Relaxed surfaces of CoNiSi4 (R-3m)

Miller indices refer to the conventional cell with roughly a = 3.8 Å, c = 18.5 Å. A slab's termination, or an adsorbate's site, needn't be the most stable one. Unless it was free, the lattice is the bulk crystal's, which may come from another functional.

A (10-14) slab (6 Co, 6 Ni and 24 Si atoms), relaxed in r2SCAN:
36
Lattice="7.5443 0 0 0 7.5424 0 0 0 22.0209" pbc="T T F"
Co 0.015 7.502 7.195
Ni 3.754 3.822 7.306
Si 1.938 0.053 8.304
Si 1.778 3.625 8.311
Si 7.471 5.593 8.311
Si 3.854 5.815 8.288
Si 5.646 7.53 8.327
Si 0.077 1.852 8.365
Si 3.683 1.852 8.362
Si 5.718 3.887 8.358
Co 5.658 1.941 9.571
Ni 1.881 5.604 9.603
Co 1.892 1.828 9.819
Ni 5.644 5.724 9.836
Si 5.708 0.121 10.993
Si 3.813 1.912 10.999
Si 7.514 1.929 10.994
Si 1.916 3.731 11.027
Si 5.618 3.748 11.022
Si 3.723 5.539 11.028
Si 0.03 5.707 11.021
Si 1.856 7.495 11
Co 7.538 3.832 12.202
Ni 3.787 7.478 12.184
Ni 0.005 0.055 12.418
Co 3.772 3.719 12.45
Si 1.959 0.067 13.71
Si 3.713 1.773 13.663
Si 0.108 2.034 13.71
Si 1.809 3.808 13.656
Si 5.747 3.807 13.659
Si 7.493 5.606 13.717
Si 3.784 5.672 13.694
Si 5.576 7.387 13.733
Ni 5.676 1.837 14.715
Co 1.872 5.7 14.825

A (10-14) slab with CH3 added as an adsorbate (1 C, 6 Co, 3 H, 6 Ni and 24 Si atoms), relaxed in r2SCAN with the first 22 atoms held:
40
Lattice="0 7.5424 0 -7.5443 0 0 0 0 22.0209" pbc="T T F"
Co -7.53 7.502 5.945
Ni -3.79 3.822 6.056
Si -3.69 5.815 7.038
Si -5.607 0.053 7.054
Si -7.467 1.852 7.115
Si -3.861 1.852 7.112
Si -5.767 3.625 7.061
Si -1.826 3.887 7.108
Si -0.073 5.593 7.061
Si -1.898 7.53 7.077
Co -1.886 1.941 8.321
Ni -5.663 5.604 8.353
Co -5.652 1.828 8.569
Ni -1.901 5.724 8.586
Si -1.836 0.121 9.743
Si -3.732 1.912 9.749
Si -0.03 1.929 9.744
Si -5.689 7.495 9.75
Si -5.628 3.731 9.777
Si -1.927 3.748 9.772
Si -3.822 5.539 9.778
Si -7.514 5.707 9.771
Co -7.526 3.831 11.039
Ni -3.754 7.483 10.95
Ni -0.01 0.044 11.088
Co -3.794 3.729 11.175
Si -3.833 1.794 12.379
Si -7.502 1.952 12.384
Si -3.778 5.671 12.407
Si -0.035 5.67 12.428
Si -5.636 0.113 12.471
Si -5.688 3.799 12.474
Si -1.835 3.841 12.468
Si -1.94 7.389 12.509
Ni -1.896 1.851 13.47
Co -5.668 5.742 13.584
C -5.687 3.808 14.48
H -4.813 3.211 14.748
H -6.596 3.318 14.826
H -5.586 4.739 15.108

A (10-14) slab (6 Co, 6 Ni and 24 Si atoms), relaxed in HSE06+D4 with the first 22 atoms held:
36
Lattice="0 7.5424 0 -7.5443 0 0 0 0 22.0209" pbc="T T F"
Co -7.53 7.502 5.945
Ni -3.79 3.822 6.056
Si -3.69 5.815 7.038
Si -5.607 0.053 7.054
Si -7.467 1.852 7.115
Si -3.861 1.852 7.112
Si -5.767 3.625 7.061
Si -1.826 3.887 7.108
Si -0.073 5.593 7.061
Si -1.898 7.53 7.077
Co -1.886 1.941 8.321
Ni -5.663 5.604 8.353
Co -5.652 1.828 8.569
Ni -1.901 5.724 8.586
Si -1.836 0.121 9.743
Si -3.732 1.912 9.749
Si -0.03 1.929 9.744
Si -5.689 7.495 9.75
Si -5.628 3.731 9.777
Si -1.927 3.748 9.772
Si -3.822 5.539 9.778
Si -7.514 5.707 9.771
Co -0.005 3.846 10.901
Ni -3.758 7.461 10.878
Ni -0.007 0.067 11.159
Co -3.762 3.702 11.209
Si -3.857 1.733 12.341
Si -5.746 3.838 12.319
Si -1.773 3.837 12.333
Si -5.583 0.059 12.373
Si -7.415 2.071 12.406
Si -0.075 5.618 12.439
Si -3.743 5.67 12.404
Si -1.991 7.371 12.405
Ni -1.878 1.845 13.382
Co -5.672 5.705 13.493

A (10-14) slab with CH3 added as an adsorbate (1 C, 6 Co, 3 H, 6 Ni and 24 Si atoms), relaxed in HSE06+D4 with the first 22 atoms held:
40
Lattice="0 7.5424 0 -7.5443 0 0 0 0 22.0209" pbc="T T F"
Co -7.53 7.502 5.945
Ni -3.79 3.822 6.056
Si -3.69 5.815 7.038
Si -5.607 0.053 7.054
Si -7.467 1.852 7.115
Si -3.861 1.852 7.112
Si -5.767 3.625 7.061
Si -1.826 3.887 7.108
Si -0.073 5.593 7.061
Si -1.898 7.53 7.077
Co -1.886 1.941 8.321
Ni -5.663 5.604 8.353
Co -5.652 1.828 8.569
Ni -1.901 5.724 8.586
Si -1.836 0.121 9.743
Si -3.732 1.912 9.749
Si -0.03 1.929 9.744
Si -5.689 7.495 9.75
Si -5.628 3.731 9.777
Si -1.927 3.748 9.772
Si -3.822 5.539 9.778
Si -7.514 5.707 9.771
Ni -3.754 7.476 10.914
Co -7.514 3.829 11.024
Ni -0.024 0.033 11.071
Co -3.789 3.732 11.165
Si -3.837 1.793 12.295
Si -7.534 1.956 12.296
Si -5.644 0.2 12.436
Si -5.682 3.905 12.388
Si -3.775 5.68 12.366
Si -0.076 5.668 12.4
Si -1.83 3.89 12.457
Si -1.963 7.385 12.468
Ni -1.91 1.865 13.43
Co -5.685 5.808 13.535
C -5.71 3.781 14.338
H -4.826 3.212 14.63
H -6.616 3.265 14.657
H -5.667 4.706 14.974
